Relaxed surfaces of TcInAl6Ag8F32 (P-1)

Miller indices refer to the conventional cell with roughly a = 10.2 Å, b = 10.1 Å, c = 9.2 Å, alpha = 122.2°, beta = 56.2°, gamma = 89.7°. A slab's termination, or an adsorbate's site, needn't be the most stable one. Unless it was free, the lattice is the bulk crystal's, which may come from another functional.

A (22-1) slab (32 Ag, 24 Al, 128 F, 4 In and 4 Tc atoms, net moment 8.2 μB), relaxed in r2SCAN with the first 80 atoms held:
192
Lattice="14.1857 0 0 -6.8059 13.8959 0 0 0 26.2655" pbc="T T F"
F 2.038 9.533 10.963
F 9.167 9.534 10.955
F -2.855 8.345 11.111
F 4.216 8.357 11.114
F -0.446 1.33 11.201
F 6.661 1.373 11.177
F 5.307 3.516 11.538
F 12.395 3.499 11.545
Ag -5.524 13.422 11.532
Ag 1.541 13.413 11.503
Al 3.54 2.997 11.638
Al 7.093 3.02 11.621
Al 10.633 2.997 11.638
Ag 2.378 6.445 11.617
Ag 9.48 6.423 11.604
Al -3.389 9.942 11.635
Tc 0.137 9.945 11.638
Al 3.664 9.947 11.64
In 7.23 9.945 11.638
F 1.773 2.478 11.737
F 8.871 2.494 11.731
Al -0.013 2.974 11.654
Ag 5.799 6.468 11.743
Ag -2.103 13.444 11.658
Ag 4.98 13.466 11.671
Ag -1.266 6.477 11.773
F 0.42 4.621 12.098
F 7.527 4.664 12.074
F -3.941 11.532 12.161
F 3.13 11.544 12.164
F -1.763 10.357 12.312
F 5.293 10.356 12.32
F 3.253 4.238 12.849
F 0.339 8.304 12.845
F 10.345 4.236 12.854
F 7.388 8.27 12.873
F 3.94 1.762 12.978
F 11.041 1.756 12.969
F 0.666 11.224 13.001
F 7.768 11.271 13.065
F -0.331 13.591 13.201
F -3.883 9.204 13.288
F 3.201 9.21 13.296
F 6.771 13.638 13.265
F -0.282 2.662 13.42
F 6.854 2.696 13.393
F -3.196 6.728 13.417
F 3.897 6.73 13.412
F 8.949 0.61 13.945
F 1.82 0.609 13.953
F -2.809 13.33 14.104
F 4.307 13.317 14.102
F -0.363 6.345 14.168
F 6.716 6.302 14.191
Ag 1.323 4.489 14.493
Ag 8.443 4.498 14.522
F -1.717 8.488 14.528
F 5.371 8.471 14.535
Tc -0.081 1.021 14.628
Al 3.446 1.024 14.63
In 7.012 1.021 14.628
Al 10.578 1.019 14.626
Ag 11.864 4.521 14.649
Al 7.149 7.946 14.645
Al -3.484 7.969 14.628
Al 0.069 7.992 14.611
Al 3.609 7.969 14.628
Ag -4.646 11.418 14.607
Ag 2.456 11.396 14.594
Ag 4.762 4.543 14.661
F 1.847 7.467 14.721
F 8.935 7.45 14.727
Ag -1.225 11.44 14.733
Ag 5.896 11.449 14.763
F 0.503 9.636 15.065
F 7.581 9.593 15.088
F 2.912 2.621 15.154
F 10.027 2.609 15.152
F 5.075 1.432 15.311
F 12.204 1.433 15.303
F -0.497 3.581 7.286
F 6.633 3.751 7.407
F -3.875 12.893 7.375
F 3.23 12.944 7.383
F -0.285 6.901 7.607
F 6.918 6.824 7.665
F -3.615 10.199 7.731
F 3.559 10.261 7.701
F 7.145 10.454 7.714
F 2.027 4.557 7.944
F 0.021 10.284 7.855
F 4.131 3.329 8.044
F 11.078 3.396 7.99
F 9.049 4.771 7.967
Ag 3.24 1.066 8.2
Ag 10.369 1.11 8.177
F -1.712 11.993 8.328
F 3.379 6.538 8.428
Ag -2.023 8.515 8.442
Ag 5.007 8.504 8.418
Ag 8.617 8.532 8.391
F 5.383 12.096 8.395
F 0.274 13.482 8.427
F 7.436 13.538 8.387
In 0.068 5.084 8.487
Ag 1.537 8.422 8.506
Ag 6.026 1.703 8.621
Ag 13.14 1.719 8.576
Tc 7.16 5.12 8.648
F 10.474 6.618 8.616
Al -3.513 11.723 8.634
Al 3.586 11.762 8.639
Al 3.593 4.831 8.709
Al 10.637 4.886 8.741
Al 0.036 11.792 8.671
Al 7.141 11.868 8.663
F 1.792 11.538 9.01
F -5.297 11.553 9.077
F -1.883 5.203 9.328
F 5.222 5.277 9.345
F 0.211 3.416 9.902
F 7.358 3.415 9.868
F -3.508 13.086 9.855
F 3.518 13.104 9.88
F 0.857 6.289 9.967
F 6.706 8.886 10.014
F -2.93 10.644 10.037
F 4.13 10.661 10.044
F 7.793 6.4 10.054
F -0.366 8.725 10.217
F 3.105 4.297 10.331
F 10.157 4.305 10.345
F 3.835 1.81 10.395
F 10.927 1.825 10.382
F -0.238 11.619 10.417
F 6.861 11.717 10.418
F 0.575 13.145 15.848
F 7.674 13.243 15.849
F -3.048 6.669 15.935
F 4.085 6.661 15.92
F 3.315 9.141 15.884
F -3.778 9.156 15.87
F 0.422 2.241 16.049
F 2.987 0.322 16.229
F 10.113 0.305 16.221
F 6.45 4.566 16.211
F 7.537 2.08 16.251
F -0.8 4.677 16.298
F -0.154 7.55 16.364
F 6.885 7.551 16.398
F -3.241 11.776 16.411
F 3.919 11.758 16.386
F 9.02 5.689 16.921
F 1.94 5.763 16.937
F -1.452 13.309 17.189
F 5.644 13.324 17.255
Al 3.606 6.08 17.525
F 3.768 4.348 17.65
Tc 7.083 5.846 17.618
Al 10.649 6.135 17.557
Ag 8.216 9.263 17.644
Al 0.296 12.994 17.603
Al -3.236 13.138 17.631
Al 3.851 13.1 17.627
Al 7.4 13.07 17.594
Ag 1.102 9.247 17.69
Ag 2.079 2.451 17.823
Ag 9.235 2.462 17.848
Ag 12.705 2.544 17.76
F 10.864 4.428 17.837
In -0.012 5.881 17.779
F 7.163 11.379 17.839
Ag 5.626 2.434 17.874
F 0.001 11.324 17.878
F 2.053 12.765 17.871
F -5.037 12.869 17.937
Ag -3.183 9.9 18.066
Ag 3.873 9.855 18.088
F 10.111 7.637 18.222
F 5.193 6.195 18.299
F -1.97 6.409 18.322
F 3.164 7.57 18.275
F 0.036 0.682 18.411
F 3.671 0.766 18.534
F 7.097 0.511 18.552
F 10.683 0.704 18.564
F 7.325 4.142 18.601
F 0.342 4.065 18.659
F 7.609 7.215 18.858
F 4.206 11.917 18.882
F -2.874 11.969 18.891
F 0.554 7.385 18.98

A (221) slab (32 Ag, 24 Al, 128 F, 4 In and 4 Tc atoms, net moment 12 μB), relaxed in r2SCAN with the first 80 atoms held:
192
Lattice="14.1857 0 0 7.0808 13.379 0 0 0 26.5601" pbc="T T F"
F 7.472 5.369 11.194
F 14.574 5.447 11.181
F 12.251 10.41 11.219
F 19.339 10.408 11.236
F 10.196 11.905 11.161
F 17.289 11.909 11.165
Ag 1.185 0.109 11.672
Ag 8.306 0.139 11.677
Ag 4.625 0.283 11.7
Ag 11.727 0.262 11.714
Al 3.417 3.574 11.728
Tc 6.943 3.577 11.727
Al 10.47 3.58 11.726
In 14.036 3.577 11.727
F 5.042 4.365 11.661
F 12.099 4.372 11.665
Ag 16.345 6.892 11.741
Al 10.484 10.266 11.727
Al 14.037 10.262 11.699
Al 17.577 10.266 11.727
F 1.787 2.782 11.789
F 8.844 2.789 11.793
Ag 9.262 6.871 11.754
Ag 5.581 7.015 11.777
Ag 12.701 7.045 11.782
Al 6.931 10.271 11.755
F 8.717 10.123 12.236
F 15.814 10.125 12.218
F 13.499 1.707 12.273
F 6.415 1.785 12.26
F 10.772 8.627 12.294
F 17.865 8.624 12.29
F 6.661 11.71 12.825
F 13.797 11.701 12.783
F 3.951 2.39 12.921
F 11.021 2.397 12.912
F 6.498 9.129 13.022
F 13.605 9.127 12.973
F 2.923 4.72 13.128
F 10.007 4.731 13.127
F 10.883 10.911 13.432
F 17.985 10.901 13.433
F 7.308 6.503 13.538
F 14.387 6.505 13.587
F 9.855 13.242 13.639
F 16.97 13.234 13.648
F 7.145 3.922 13.735
F 14.194 3.931 13.778
F 0.31 0.468 14.3
F 7.412 0.546 14.287
F 5.089 5.509 14.325
F 12.177 5.507 14.342
F 10.127 7.008 14.27
F 17.22 7.004 14.266
Ag 9.184 1.991 14.846
Al 3.322 5.365 14.833
Al 6.875 5.361 14.805
Al 10.415 5.365 14.833
Ag 8.225 8.617 14.783
Ag 15.29 8.587 14.778
Ag 11.646 8.74 14.82
Ag 18.729 8.761 14.806
Tc 6.863 12.055 14.833
Al 10.389 12.058 14.832
In 13.955 12.055 14.833
Al 17.522 12.052 14.834
F 12.019 12.85 14.771
F 19.147 12.843 14.767
Ag 2.101 1.97 14.86
Ag 5.54 2.144 14.888
Ag 12.605 2.114 14.883
Al 13.955 5.37 14.861
F 8.764 11.267 14.899
F 15.892 11.26 14.895
F 8.653 5.223 15.324
F 15.741 5.222 15.341
F 3.61 3.726 15.4
F 10.703 3.723 15.396
F 13.418 10.185 15.379
F 6.334 10.263 15.366
F 17.883 7.832 7.097
F 0.464 0.812 7.243
F 7.479 2.988 7.36
F 14.435 3.469 7.417
F 7.418 0.313 7.651
F 10.373 6.722 7.69
F 3.571 3.541 7.826
Ag 4.319 5.745 7.837
F 6.634 6.676 7.771
F 9.048 8.989 7.803
F 10.44 3.412 7.874
F 6.741 10.377 7.935
F 17.81 10.369 7.946
F 13.663 10.725 7.893
F 15.689 8.951 8.01
F 12.377 1.922 8.099
F 11.715 8.909 8.129
F 5.29 1.783 8.194
Tc 13.723 8.815 8.235
Ag 8.464 4.948 8.266
Al 14.203 2.032 8.398
F 13.761 6.864 8.37
Ag 15.91 11.901 8.443
Ag 8.216 12.316 8.39
In 7.08 8.482 8.544
Al 17.494 8.72 8.548
F 10.711 0.196 8.608
F 3.38 0.304 8.608
Al 7.13 1.792 8.558
Ag 15.6 5.147 8.623
Al 10.677 1.931 8.696
Al 3.583 2.04 8.67
Ag 11.951 5.158 8.679
Al 10.236 8.071 8.815
F 1.819 2.192 8.977
Ag 19.444 11.919 8.999
F 8.932 1.811 9.117
Ag 12.486 12.378 9.106
F 5.022 8.432 9.172
F 16.949 7.193 9.354
F 8.695 7.3 9.473
F 14.001 0.754 9.684
F 6.791 3.219 9.722
F 13.737 3.274 9.709
F 6.743 0.737 9.982
F 11.253 7.211 9.984
F 10.087 9.515 10.054
F 17.097 9.592 10.127
F 11.067 2.346 10.378
F 3.951 2.369 10.375
F 14.464 11.436 10.436
F 2.882 4.692 10.513
F 9.963 4.658 10.461
F 14.167 8.898 10.51
F 7.346 11.419 10.471
F 7.122 8.877 10.628
F 6.684 6.755 15.932
F 10.924 10.94 16.048
F 6.46 4.212 16.089
F 13.528 4.196 16.124
F 13.824 6.734 16.051
F 18.029 10.974 16.099
F 9.855 13.263 16.185
F 16.925 13.286 16.182
F 10.895 6.04 16.433
F 3.719 6.117 16.506
F 14.168 1.516 16.578
F 16.739 8.421 16.576
F 7.015 12.412 16.838
F 6.91 1.499 16.876
F 14.255 12.358 16.851
F 5.111 8.332 17.087
F 11.043 8.438 17.207
F 11.979 0.442 17.443
F 8.784 7.2 17.388
Ag 15.506 3.254 17.454
F 4.906 0.061 17.583
Ag 8.548 3.712 17.561
Al 17.756 7.561 17.745
Al 3.142 0.213 17.89
Al 10.233 0.322 17.864
Ag 12.392 10.484 17.937
Ag 16.04 10.474 17.881
Al 13.781 0.46 18.002
F 3.345 1.948 17.952
F 10.2 2.057 17.952
Al 10.498 6.912 18.012
In 6.726 7.149 18.016
Ag 12.082 3.731 18.117
Al 6.708 0.221 18.162
Ag 5.59 3.316 18.17
F 14.23 8.767 18.19
Tc 14.269 6.817 18.325
Ag 19.528 10.684 18.294
F 1.435 0.47 18.366
F 16.277 6.723 18.431
F 8.534 0.331 18.461
F 12.303 6.681 18.55
F 7.065 5.255 18.625
F 10.182 5.263 18.614
F 14.329 4.907 18.667
Ag 9.487 9.887 18.723
F 10.235 12.091 18.734
F 17.551 12.22 18.686
F 4.758 6.643 18.757
F 7.172 8.956 18.789
F 13.493 1.94 18.909
F 17.619 8.91 18.871
F 13.556 12.163 19.143
F 20.512 12.644 19.2
F 6.261 1.441 19.317
F 10.108 7.8 19.463

A (001) slab (16 Ag, 12 Al, 64 F, 2 In and 2 Tc atoms, net moment 4 μB), relaxed in r2SCAN with the first 24 atoms held:
96
Lattice="9.9795 0 0 -0.1096 10.1892 0 0 0 25.9686" pbc="T T F"
F 1.654 2.691 11.699
F 7.236 3.469 11.717
F 6.57 7.772 11.711
F 2.213 8.524 11.695
F 9.834 4.877 11.79
F 4.786 9.976 11.789
F 5.484 5.394 11.904
F 0.576 0.286 11.979
Ag 9.406 2.643 12.929
Ag 7.617 5.821 12.926
Ag 4.329 7.731 12.905
Ag 2.674 0.72 12.951
Ag 5.122 3.113 13.04
Ag 1.874 5.036 13.017
Ag 6.801 10.124 13.042
Ag 0.11 8.214 13.064
F 3.973 5.469 13.99
F 9.044 0.362 14.064
F 4.694 0.879 14.179
F 9.633 5.97 14.18
F 7.292 2.286 14.251
F 2.894 3.065 14.27
F 2.226 7.421 14.274
F 7.848 8.173 14.258
Ag 2.066 5.047 7.573
Ag 6.988 10.135 7.566
Ag 0.051 7.912 7.738
Ag 5.129 2.833 7.758
F 9.365 0.003 8.077
F 4.342 5.148 8.159
F 4.908 0.546 8.324
F 9.836 5.63 8.324
F 7.377 2.152 8.44
F 2.898 2.939 8.4
F 2.334 7.229 8.409
F 7.788 7.997 8.399
F 0.932 1.899 9.408
F 6.395 4.175 9.425
F 5.845 6.944 9.433
F 1.339 9.213 9.43
F 3.816 8.863 9.747
F 8.857 3.77 9.766
F 1.416 4.386 9.872
F 6.334 9.468 9.872
Al 4.847 0.198 10.068
In 9.88 0.252 10.054
Al 2.329 2.776 10.075
Al 7.349 2.804 10.092
Tc 4.837 5.317 10.062
Al 9.787 5.294 10.069
Al 7.233 7.839 10.076
Al 2.332 7.859 10.068
F 3.303 1.195 10.296
F 8.245 6.288 10.313
F 5.816 1.758 10.409
F 0.783 6.836 10.4
F 3.767 3.669 10.726
F 3.285 6.477 10.73
F 8.661 8.773 10.701
F 8.308 1.423 10.757
F 0.782 2.087 15.243
F 6.22 4.333 15.212
F 1.154 9.468 15.239
F 5.757 7.172 15.267
F 8.713 3.998 15.56
F 3.656 9.109 15.569
F 1.246 4.561 15.673
F 6.174 9.657 15.655
Tc 9.691 0.439 15.907
Al 4.741 0.462 15.899
Al 2.22 2.979 15.894
Al 7.179 2.952 15.877
In 4.648 5.504 15.915
Al 9.681 5.558 15.901
Al 2.107 8.086 15.9
Al 7.186 8.106 15.892
F 3.133 1.37 16.096
F 8.084 6.477 16.096
F 5.671 1.985 16.202
F 0.623 7.082 16.222
F 8.133 1.581 16.543
F 3.1 6.732 16.539
F 8.574 9.001 16.536
F 3.617 3.857 16.56
F 7.151 3.604 17.529
F 4.692 0.126 17.645
F 1.65 2.817 17.569
F 9.62 5.21 17.644
F 6.631 7.948 17.569
F 2.105 8.716 17.559
F 0.206 0.608 17.809
F 5.164 5.753 17.892
Ag 9.399 2.923 18.211
Ag 4.388 8.033 18.231
Ag 2.483 0.709 18.395
Ag 7.43 5.81 18.402

A (201) slab (24 Ag, 18 Al, 96 F, 3 In and 3 Tc atoms, net moment 8 μB), relaxed in r2SCAN with the first 58 atoms held:
144
Lattice="9.9795 0 0 -0.2575 11.6025 0 0 0 29.433" pbc="T T F"
F 1.499 5.27 11.757
F 1.368 11.081 11.767
F 6.43 4.86 11.972
F 6.3 10.646 12.031
F 8.934 5.183 12.311
F 8.812 10.973 12.324
F 3.835 6.262 12.439
F 3.943 0.463 12.47
F 7.346 7.168 12.72
F 7.496 1.342 12.759
Ag 5.393 2.699 13.121
Ag 5.231 8.476 13.126
F 3.152 3.891 13.207
F 3.004 9.703 13.221
Al 2.462 5.508 13.344
Al 7.424 5.522 13.336
Al 2.306 11.315 13.374
Al 7.324 11.301 13.382
F 1.874 1.33 13.511
F 1.764 7.12 13.497
Ag 9.612 2.522 13.597
Ag 9.516 8.347 13.592
F 7.509 3.878 13.959
F 7.402 9.655 13.998
F 1.082 4.757 14.248
F 0.933 10.561 14.279
F 6.071 0.038 14.407
F 5.935 5.85 14.394
F 8.575 0.361 14.746
F 8.447 6.177 14.687
F 3.4 5.742 14.952
F 3.268 11.553 14.961
F 4.936 3.729 15.406
F 4.804 9.529 15.402
Ag 2.921 2.471 15.507
Ag 2.784 8.297 15.514
F 0.788 1.433 15.895
F 9.256 3.52 15.899
In -0.019 5.414 15.904
Al 4.971 5.414 15.904
F 0.685 7.308 15.91
F 9.153 9.395 15.914
Tc -0.148 11.215 15.904
Al 4.842 11.215 15.904
Ag 7.157 2.531 16.295
Ag 7.021 8.358 16.302
F 5.137 1.299 16.407
F 5.005 7.099 16.403
F 6.415 10.878 16.848
F 6.541 5.086 16.857
F 1.494 4.651 17.122
F 1.366 10.467 17.063
F 4.006 4.978 17.415
F 3.87 10.79 17.402
F 9.008 0.267 17.53
F 8.859 6.071 17.561
F 2.54 1.173 17.811
F 2.432 6.95 17.85
F 1.106 5.013 7.165
F 2.826 1.443 7.431
F 2.714 7.031 7.375
F 1.387 10.646 7.401
F 8.021 5.444 7.462
F 7.898 11.335 7.477
F 5.801 6.853 7.606
Ag 9.437 3.578 7.669
Ag 9.374 9.553 7.711
F 5.776 0.889 7.759
Ag 4.419 8.509 8.183
Ag 4.741 2.835 8.261
Al 2.205 5.708 8.292
Al 2.482 0.141 8.419
F 7.87 2.165 8.572
Al 7.142 6.37 8.582
F 7.919 7.953 8.563
Al 7.209 0.513 8.673
F 2.919 4.197 8.694
F 3.394 10.492 8.872
F 6.112 4.91 9.217
F 6.133 10.552 9.294
F 1.044 0.443 9.413
F 0.92 6.223 9.414
F 3.402 6.384 9.675
F 3.407 0.968 9.889
F 8.497 0.173 9.987
F 8.314 5.942 9.983
F 6.159 1.229 10.249
F -0.037 4.01 10.25
F 5.99 7.178 10.197
F -0.129 9.823 10.261
In 4.636 11.222 10.666
Tc 4.931 5.571 10.752
Al -0.085 5.671 10.832
Ag 7.745 8.8 10.841
Ag 7.905 2.908 10.884
Al -0.194 11.481 10.856
F 4.338 3.732 10.974
F 4.209 9.25 10.993
Ag 2.12 2.793 11.108
Ag 2.016 8.437 11.248
F 0.093 1.542 11.445
F -0.051 7.337 11.421
Ag 0.404 2.466 18.185
Ag 0.289 8.348 18.173
F 7.98 9.526 18.28
F 8.278 3.764 18.41
Al 2.448 11.13 18.434
Al 7.28 11.134 18.42
Al 2.524 5.305 18.455
Al 7.458 5.349 18.496
F 6.856 1.15 18.594
F 6.706 6.954 18.589
Ag 4.536 8.069 18.698
Ag 4.698 2.35 18.894
F 2.565 3.651 19.066
F 2.56 9.485 19.099
F 5.847 10.356 19.287
F 6.129 4.54 19.383
F 0.922 5.617 19.395
F 0.955 11.456 19.41
F 3.768 0.141 19.804
F 3.501 5.9 19.855
F 8.432 5.789 20.02
F 8.115 11.375 20.043
F 9.701 9.5 20.308
Ag 7.597 8.219 20.633
Ag 7.543 2.66 20.729
Al -0.217 11.239 20.707
F -0.001 1.391 20.894
Al 0.063 5.516 20.951
In 5.001 10.899 21.147
Tc 4.87 5.214 21.248
F 5.511 7.051 21.159
Ag 1.775 2.818 21.291
F 4.066 3.419 21.262
F 5.873 1.179 21.379
F 9.403 3.976 21.354
F -0.137 7.092 21.604
Ag 1.601 8.703 21.646
F 1.551 5.188 21.791
F 6.526 9.868 21.933
F 3.526 9.826 21.952
F 0.463 10.92 22.216
F 6.322 4.577 22.282
